Relaxed surfaces of GaVI3 (Cmcm)

Miller indices refer to the conventional cell with roughly a = 4.2 Å, b = 14.2 Å, c = 10.8 Å. A slab's termination, or an adsorbate's site, needn't be the most stable one. Unless it was free, the lattice is the bulk crystal's, which may come from another functional.

A (010) slab (4 Ga, 12 I and 4 V atoms, net moment 12 μB), relaxed in r2SCAN+rVV10:
20
Lattice="4.1896 0 0 0 10.7316 0 0 0 28.1" pbc="T T F"
Ga 0 8.049 7.578
I 0 0.483 8.639
I 0 4.883 8.639
I 2.095 8.049 9.705
V 2.095 0.028 10.521
V 2.095 5.338 10.521
I 2.095 2.683 11.463
I 0 5.866 12.402
I 0 10.231 12.402
Ga 0 2.683 13.759
Ga 2.095 8.049 14.341
I 2.095 0.5 15.698
I 2.095 4.866 15.698
I 0 8.049 16.637
V 0 5.393 17.579
V 0 10.704 17.579
I 0 2.683 18.395
I 2.095 5.848 19.461
I 2.095 10.249 19.461
Ga 2.095 2.683 20.522

A (041) slab (8 Ga, 24 I and 8 V atoms, net moment 24 μB), relaxed in r2SCAN+rVV10 with the first 21 atoms held:
40
Lattice="4.1896 0 0 2.0948 22.5899 0 0 0 30.1317" pbc="T T F"
Ga 4.19 5.759 11.778
I 4.19 11.746 12.811
I 2.095 20.775 12.811
I 2.095 8.406 12.94
V 4.19 14.591 12.876
I 4.19 17.436 12.94
Ga 2.095 0.832 13.974
I 2.095 4.316 14.283
V 4.19 9.492 14.549
I 2.095 14.669 14.815
Ga 2.095 18.153 15.124
I 4.19 1.549 16.158
V 4.19 4.394 16.222
I 2.095 10.579 16.158
I 4.19 7.239 16.287
I 4.19 20.8 16.287
Ga 4.19 13.226 17.321
I 4.19 16.709 17.63
V 2.095 21.886 17.896
I 2.095 4.473 18.162
Ga 2.095 7.956 18.471
Ga 2.095 21.747 7.557
I 4.19 2.314 7.666
I 2.095 18.738 9.535
V 2.095 2.494 9.616
I 2.095 5.322 9.594
I 4.19 22.168 9.654
Ga 2.095 11.403 10.694
I 2.095 14.501 10.915
V 4.19 19.721 11.176
I 4.19 2.489 11.542
I 2.095 0.328 19.548
I 2.095 13.911 19.484
I 2.095 19.581 19.545
V 2.095 16.749 19.597
I 4.19 10.491 19.813
V 2.095 11.806 21.28
I 4.19 16.866 21.51
Ga 4.19 20.36 21.527
I 4.19 12.622 22.934

A (021) slab (4 Ga, 12 I and 4 V atoms, net moment 12 μB), relaxed in r2SCAN+rVV10 with the first 6 atoms held:
20
Lattice="4.1896 0 0 2.0948 12.8375 0 0 0 26.5165" pbc="T T F"
V 4.19 7.733 11.495
I 4.19 4.969 12.174
Ga 2.095 11.757 12.737
I 2.095 1.779 13.169
I 2.095 8.314 13.347
V 4.19 3.247 14.44
I 2.095 10.924 7.204
V 4.19 12.145 8.595
I 2.095 7.16 9.636
I 4.19 0.945 9.676
Ga 2.095 3.97 10.222
I 4.19 10.521 10.846
I 4.19 10.931 15.537
I 2.095 4.672 15.759
Ga 4.19 7.846 16.177
I 4.19 1.385 16.617
V 2.095 11.441 17.411
I 2.095 8.743 18.205
Ga 2.095 2.336 18.54
I 4.19 12.124 19.246

A (011) slab (6 Ga, 18 I and 6 V atoms, net moment 18 μB), relaxed in r2SCAN+rVV10:
30
Lattice="4.1896 0 0 0 17.7116 0 0 0 26.2164" pbc="T T F"
I 0 13.531 7.085
I 2.095 9.998 7.261
I 0 0.495 8.014
Ga 2.095 15.08 8.633
V 0 11.25 8.742
V 2.095 2.183 8.871
Ga 2.095 7.253 8.994
I 0 4.088 9.208
I 2.095 12.399 10.338
I 0 8.914 10.437
I 2.095 1.501 11.558
I 0 15.649 11.568
I 2.095 6.155 12.346
Ga 0 3.209 13.115
V 0 7.958 13.108
Ga 0 12.707 13.102
V 2.095 16.814 13.108
I 2.095 9.761 13.87
I 0 0.267 14.649
I 2.095 14.415 14.659
I 0 7.002 15.78
I 2.095 3.516 15.879
I 0 11.828 17.008
Ga 2.095 8.663 17.223
V 2.095 13.733 17.346
V 0 4.666 17.474
Ga 2.095 0.836 17.583
I 0 15.421 18.203
I 2.095 5.918 18.956
I 0 2.385 19.132

A (001) slab (4 Ga, 12 I and 4 V atoms, net moment 12 μB), relaxed in r2SCAN+rVV10 with the first 4 atoms held:
20
Lattice="4.1896 0 0 0 14.0901 0 0 0 25.2916" pbc="T T F"
Ga 0 3.798 12.646
I 2.095 6.096 12.646
Ga 2.095 10.843 12.646
I 0 13.141 12.646
I 2.095 7.779 7.208
Ga 0 9.9 7.566
I 2.095 12.437 9.231
I 0 5.177 9.49
V 2.095 7.029 9.93
V 0 0.058 10.099
I 2.095 1.907 10.445
I 0 8.942 10.472
I 2.095 1.897 14.82
I 0 8.952 14.846
V 2.095 7.103 15.192
V 0 14.074 15.362
I 2.095 12.222 15.801
I 0 5.392 16.06
Ga 2.095 2.855 17.726
I 0 0.734 18.084

A (041) slab (8 Ga, 24 I and 8 V atoms, net moment 24 μB), relaxed in r2SCAN+rVV10 with the first 25 atoms held:
40
Lattice="4.1896 0 0 2.0948 22.5899 0 0 0 32.445" pbc="T T F"
I 4.19 11.746 12.811
I 2.095 20.775 12.811
I 2.095 8.406 12.94
V 4.19 14.591 12.876
I 4.19 17.436 12.94
Ga 2.095 0.832 13.974
I 2.095 4.316 14.283
V 4.19 9.492 14.549
I 2.095 14.669 14.815
Ga 2.095 18.153 15.124
I 4.19 1.549 16.158
V 4.19 4.394 16.222
I 2.095 10.579 16.158
I 4.19 7.239 16.287
I 4.19 20.8 16.287
Ga 4.19 13.226 17.321
I 4.19 16.709 17.63
V 2.095 21.886 17.896
I 2.095 4.473 18.162
Ga 2.095 7.956 18.471
I 2.095 0.382 19.505
I 2.095 13.943 19.505
I 4.19 10.603 19.634
V 2.095 16.788 19.569
I 2.095 19.633 19.634
Ga 2.095 20.978 7.822
I 2.095 18.579 9.6
I 4.19 22.095 9.639
Ga 2.095 10.845 10.897
I 2.095 14.486 10.946
V 4.19 19.709 11.195
I 4.19 6.359 21.097
V 2.095 11.716 21.21
I 4.19 16.886 21.499
Ga 4.19 20.551 21.543
I 2.095 9.458 22.939
I 4.19 12.794 22.862
V 2.095 6.69 22.955
Ga 4.19 10.441 24.844
I 4.19 6.586 24.863

A (021) slab (4 Ga, 12 I and 4 V atoms, net moment 12 μB), relaxed in r2SCAN+rVV10 with the first 10 atoms held:
20
Lattice="4.1896 0 0 2.0948 12.8375 0 0 0 29.4334" pbc="T T F"
V 4.19 3.247 12.077
I 4.19 11.017 13.169
I 2.095 4.715 13.347
Ga 4.19 7.574 13.779
I 4.19 1.525 14.342
V 2.095 11.599 15.022
I 2.095 8.835 15.701
Ga 2.095 2.786 16.264
I 4.19 5.645 16.696
I 4.19 12.18 16.874
I 2.095 7.274 7.237
Ga 2.095 3.495 8.255
V 4.19 7.643 9.111
I 4.19 4.968 9.822
I 2.095 1.763 10.78
I 2.095 8.428 10.829
V 2.095 7.103 17.975
I 4.19 8.608 19.22
I 2.095 5.204 20.103
Ga 4.19 6.761 21.564

A (041) slab (16 Ga, 48 I and 16 V atoms, net moment 48 μB), relaxed in r2SCAN+rVV10:
80
Lattice="8.3792 0 0 2.0948 22.5899 0 0 0 28.0766" pbc="T T F"
I 2.094 9.708 7.161
I 4.227 6.288 7.368
I 8.343 6.287 7.369
I 2.095 15.04 7.366
V 2.094 12.294 7.889
Ga 2.102 21.634 8.567
Ga 6.277 21.594 8.589
I 4.196 2.11 8.745
I 8.373 2.12 8.744
V 2.096 7.403 8.847
V 6.284 7.14 9.013
I 4.311 12.445 9.419
I 8.256 12.446 9.417
Ga 4.104 15.41 9.702
Ga 8.467 15.411 9.703
I 4.215 8.406 10.568
I 8.355 8.405 10.568
V 2.097 2.249 10.693
V 6.282 2.215 10.706
I 2.096 5.086 10.671
I 2.095 18.56 10.674
I 6.282 18.582 10.692
I 4.185 21.97 10.701
I 8.384 21.955 10.694
I 6.284 5.031 10.798
Ga 2.095 10.935 11.702
Ga 6.284 10.769 11.855
I 2.095 14.531 12.085
I 6.285 14.547 12.142
V 4.184 19.607 12.328
V 8.383 19.603 12.329
I 4.182 2.295 12.634
I 8.387 2.303 12.629
Ga 4.13 5.783 12.866
Ga 8.439 5.81 12.863
I 2.093 20.724 13.936
I 6.285 20.736 13.928
I 4.171 11.768 13.961
I 8.399 11.766 13.962
V 4.206 14.592 14.038
V 8.362 14.59 14.039
I 6.284 8.446 14.149
I 2.096 8.457 14.14
I 4.17 17.415 14.115
I 8.398 17.413 14.116
Ga 2.035 0.782 15.213
Ga 6.344 0.808 15.211
I 2.087 4.289 15.448
I 6.292 4.296 15.442
V 4.185 9.579 15.748
V 8.384 9.574 15.748
I 6.284 14.635 15.934
I 2.095 14.65 15.991
Ga 6.285 18.412 16.222
Ga 2.094 18.246 16.375
I 4.19 1.561 17.279
I 8.378 1.505 17.406
V 8.377 4.342 17.384
V 4.192 4.377 17.371
I 4.185 7.227 17.382
I 8.384 7.211 17.375
I 2.094 10.621 17.403
I 6.286 10.599 17.385
I 4.214 20.776 17.508
I 8.353 20.775 17.509
Ga 4.102 13.77 18.374
Ga 8.465 13.771 18.374
I 4.313 16.735 18.659
I 8.258 16.736 18.658
V 6.284 22.041 19.063
V 2.094 21.778 19.23
I 2.101 4.471 19.333
I 6.278 4.481 19.332
Ga 2.088 7.547 19.509
Ga 6.291 7.587 19.488
V 2.096 16.887 20.188
I 2.131 0.304 20.708
I 6.247 0.303 20.709
I 2.095 14.141 20.711
I 2.096 19.473 20.916

A (001) slab (2 Ga, 6 I and 2 V atoms, net moment 6 μB), relaxed in r2SCAN+rVV10 with the first 5 atoms held:
10
Lattice="4.1896 0 0 2.0948 7.0451 0 0 0 23.1391" pbc="T T F"
I 4.19 0.949 10.493
Ga 2.095 3.247 10.493
I 4.19 5.178 12.646
V 0 0 13.176
I 2.095 1.868 13.707
I 2.095 1.539 7.101
V 2.095 6.898 7.958
I 4.19 5.008 8.297
Ga 4.19 4.123 15.549
I 2.095 6.276 15.902

A (010) slab (6 Ga, 18 I and 6 V atoms, net moment 18 μB), relaxed in r2SCAN+rVV10 with the first 12 atoms held:
30
Lattice="4.1896 0 0 0 10.7316 0 0 0 35.145" pbc="T T F"
Ga 0 2.683 13.775
Ga 2.095 8.049 14.325
I 2.095 0.53 15.705
I 2.095 4.835 15.705
I 0 8.049 16.624
V 0 0 17.573
V 0 5.366 17.573
I 0 2.683 18.521
I 2.095 5.896 19.44
I 2.095 10.201 19.44
Ga 2.095 2.683 20.82
Ga 0 8.049 21.37
Ga 0 8.049 7.578
I 0 0.483 8.639
I 0 4.883 8.639
I 2.095 8.049 9.705
V 2.095 0.028 10.521
V 2.095 5.338 10.521
I 2.095 2.683 11.463
I 0 5.866 12.402
I 0 10.231 12.402
I 0 0.5 22.743
I 0 4.866 22.743
I 2.095 8.049 23.682
V 2.095 5.393 24.624
V 2.095 10.704 24.624
I 2.095 2.683 25.44
I 0 5.848 26.506
I 0 10.249 26.506
Ga 0 2.683 27.567
